Relaxed point defects in Ti4C3N (I4/mmm)

Each is one defect in a periodic cell, named by the atoms that it adds and removes. Nearby atoms may have rearranged, and its site needn't be the most stable one. Unless it was free, the lattice is the bulk crystal's, which may come from another functional.

Cu in place of one Ti atom (C30CuN10Ti39, net moment 0.9 μB), relaxed in r2SCAN:
80
Lattice="-8.6019 4.3009 0 -4.3009 -8.6019 0 4.3009 0 8.6041" pbc="T T T"
Cu -4.301 -6.451 0
Ti -8.603 -6.442 0.004
C -6.459 -6.448 0
Ti -10.796 -4.307 0
N -8.602 -4.301 0
Ti -6.408 -4.295 0
N -4.302 -4.152 0
C -10.745 -2.154 0
C -2.15 -2.15 0
C -6.461 -2.14 0
Ti -4.291 -2.116 0
N -8.604 -0.019 0
Ti -6.451 0 0
N -4.298 0.019 0
Ti -2.107 0.005 0.001
Ti -8.612 2.116 0
C -6.441 2.14 0
N -8.601 4.152 0
Ti -2.175 -6.453 2.12
Ti -6.427 -6.448 2.127
C -10.763 -4.3 2.143
Ti -8.602 -4.302 2.137
C -6.441 -4.302 2.144
Ti -4.301 -4.296 2.134
C -2.161 -4.306 2.145
Ti -8.608 -0.011 2.148
C -2.139 0.006 2.145
Ti 0.001 -0.003 2.134
C -4.299 2.153 2.15
C -4.301 -6.451 2.164
C -8.604 -2.154 2.155
Ti -2.15 -2.15 2.155
Ti -6.446 -2.145 2.151
C -4.3 -2.137 2.158
C -6.452 0 2.154
Ti -4.295 0.011 2.15
C -8.603 2.137 2.157
Ti -6.457 2.144 2.155
Ti -2.149 -8.593 4.3
N -2.15 -6.451 4.302
N -6.45 -6.45 4.303
Ti -4.295 -6.447 4.306
C -8.602 -4.303 4.3
Ti -6.451 -4.301 4.302
C -4.301 -4.299 4.304
Ti -2.152 -4.31 4.304
C -0.003 -4.303 4.304
Ti -8.607 -2.155 4.298
N -6.453 -2.152 4.301
Ti -4.301 -2.152 4.305
N -2.151 -2.151 4.302
Ti 0 -2.15 4.302
Ti -6.456 -0.008 4.304
C -4.301 0 4.302
Ti -2.146 0.008 4.3
C 0.003 0.002 4.3
N -6.451 2.151 4.302
Ti -4.301 2.152 4.299
C -4.299 -6.448 6.449
C -8.602 -2.151 6.44
Ti -2.145 -2.144 6.449
C 0.001 -2.137 6.447
C -4.301 2.137 6.446
Ti -6.452 2.15 6.449
Ti -2.126 -6.449 6.484
Ti -8.602 -4.306 6.47
C -6.462 -4.3 6.46
Ti -4.301 -4.3 6.468
C -2.14 -4.302 6.461
Ti -0.001 -4.298 6.47
Ti -6.475 -2.154 6.477
C -4.302 -2.153 6.454
C -6.463 -0.006 6.459
Ti -4.307 -0.011 6.454
C -2.15 0 6.45
Ti 0.006 0.011 6.456
C 2.161 0.005 6.459
Ti -2.156 2.145 6.453
Ti 2.107 -4.306 8.603
Ti -4.3 -2.16 8.6

Cu in place of one C atom (C29CuN10Ti40), relaxed in r2SCAN:
80
Lattice="-8.6019 4.3009 0 -4.3009 -8.6019 0 4.3009 0 8.6041" pbc="T T T"
Ti -8.603 -6.423 0.013
C -6.453 -6.445 0
N -8.6 -4.301 0
N -4.301 -4.301 0
Ti -8.602 -2.15 0
C -6.454 -2.154 0
Ti -4.3 -2.188 0.011
C -2.149 -2.157 0
C -10.749 -2.146 0
Ti -10.744 -0.001 0.002
N -8.604 0 0
Ti -6.477 -0.002 0.011
N -4.301 0.001 0.028
Ti -2.15 0 0
C -6.451 2.15 0
Ti 0.004 0.003 1.939
Ti -8.586 -4.297 2.125
C -6.453 -4.297 2.147
Ti -4.302 -4.286 2.123
C -2.15 -4.302 2.145
Ti -6.453 -2.153 2.137
C -4.305 -2.154 2.149
C -8.599 -2.149 2.147
Ti -8.601 -0.017 2.125
C -6.451 -0.004 2.148
Ti -4.318 -0.003 2.122
C -4.301 2.152 2.147
Ti -6.444 -6.457 2.154
C -4.301 -6.453 2.154
Ti -2.158 -6.458 2.153
C -10.756 -4.299 2.154
Ti -2.139 -2.146 2.153
C 0.001 -2.148 2.154
C -2.145 -0.001 2.156
Ti -6.46 2.16 2.153
N -6.457 -6.444 4.301
N -2.143 -6.445 4.303
Ti -4.31 -6.262 4.301
Ti -10.564 -4.291 4.304
C -8.577 -4.303 4.3
Ti -6.458 -4.277 4.305
C -4.298 -4.276 4.302
Ti -2.15 -4.301 4.302
Ti 0.009 -2.34 4.303
N -6.451 -2.15 4.302
Ti -4.323 -2.158 4.299
N -2.158 -2.157 4.302
Ti -8.58 -2.143 4.305
C -8.605 -0.025 4.302
Ti -6.444 -0.024 4.299
C -4.326 0.002 4.304
Ti -2.339 -0.01 4.3
Cu 0 0 4.302
N -6.446 2.143 4.303
Ti -4.301 2.15 4.302
C 2.145 0.001 6.448
C -4.302 -6.454 6.45
Ti -2.162 -6.456 6.451
C 0.004 -6.447 6.455
Ti -8.584 -4.298 6.482
C -6.452 -4.297 6.456
Ti -4.302 -4.283 6.479
C -2.151 -4.3 6.459
Ti 0.001 -4.316 6.482
C -4.304 -2.152 6.457
Ti -6.449 -2.148 6.467
Ti -2.143 -2.144 6.451
C 0 -2.148 6.45
Ti 2.143 -2.145 6.451
C -6.449 -0.004 6.457
Ti -4.316 -0.004 6.479
C -2.147 -0.002 6.45
C -4.301 2.149 6.457
Ti -2.142 2.141 6.452
Ti -0.004 -0.003 6.665
Ti -0.001 -6.414 8.593
N -8.602 -4.302 8.576
Ti -6.425 -4.299 8.593
Ti -2.159 -4.3 8.602
Ti -4.299 2.122 8.591

Cu in place of one N atom (C30CuN9Ti40), relaxed in r2SCAN:
80
Lattice="-8.6019 4.3009 0 -4.3009 -8.6019 0 4.3009 0 8.6041" pbc="T T T"
C -6.452 -6.448 0
Ti -6.47 -4.282 0.001
N -4.3 -4.27 0
Ti -2.15 -4.301 0
C -6.451 -2.15 0
C -2.153 -2.154 0.001
Ti -8.585 -2.129 0.001
N -8.602 -0.031 0
N -4.331 -0.001 0.002
Ti -2.368 -0.008 0.001
Cu 0 0 0
Ti -8.595 1.93 0.002
C -6.45 2.148 0
Ti -4.301 2.15 0
Ti -6.443 -6.461 2.144
Ti -2.163 -6.457 2.144
Ti -2.142 -2.144 2.146
Ti -6.459 2.158 2.143
C -4.302 -6.447 2.157
C -10.75 -4.3 2.153
Ti -8.583 -4.297 2.165
C -6.451 -4.298 2.155
Ti -4.301 -4.283 2.181
C -2.151 -4.3 2.158
C -4.303 -2.151 2.159
C 0 -2.155 2.158
C -8.599 -2.148 2.155
Ti -6.45 -2.149 2.157
Ti -8.6 -0.016 2.183
C -6.45 -0.004 2.158
Ti -4.318 -0.005 2.18
C -2.154 -0.002 2.157
C -4.301 2.149 2.156
Ti -0.004 -0.002 2.337
Ti -4.303 -6.431 4.319
N -2.151 -6.445 4.302
C -8.599 -4.302 4.275
Ti -6.432 -4.299 4.286
C -4.297 -4.299 4.302
Ti -2.155 -4.301 4.301
C 0 -4.301 4.302
Ti -4.301 -2.15 4.302
N -2.153 -2.154 4.306
Ti 0.002 -2.175 4.317
Ti -8.604 -2.126 4.287
N -6.448 -2.147 4.298
Ti -6.447 0 4.303
C -4.305 -0.002 4.302
Ti -2.17 -0.002 4.318
C -0.002 0.001 4.33
Ti 2.15 0 4.302
N -6.451 2.144 4.302
Ti -4.299 2.13 4.285
N -2.15 2.15 4.302
Ti -8.598 -4.299 6.267
C -4.301 -6.45 6.448
C -6.447 -4.299 6.447
Ti -4.284 -4.296 6.424
C -2.151 -4.297 6.446
Ti -0.002 -4.285 6.421
Ti -2.151 -2.152 6.447
C -0.003 -2.152 6.449
C -8.602 -2.146 6.446
C -4.298 -2.15 6.445
C -6.451 0 6.446
Ti -4.301 -0.018 6.423
C -2.151 -0.003 6.449
Ti -0.019 -0.004 6.439
C -4.3 2.146 6.447
Ti -2.143 -6.459 6.461
Ti -6.46 -2.157 6.458
C 2.148 -0.001 6.451
Ti -6.439 2.157 6.46
Ti -2.158 2.16 6.46
Ti -0.007 -6.231 8.602
Ti -6.234 -4.293 8.603
N -4.271 -4.3 8.602
Ti -0.017 -2.172 8.603
C -6.449 -2.147 8.603
Ti -2.132 -0.019 8.603
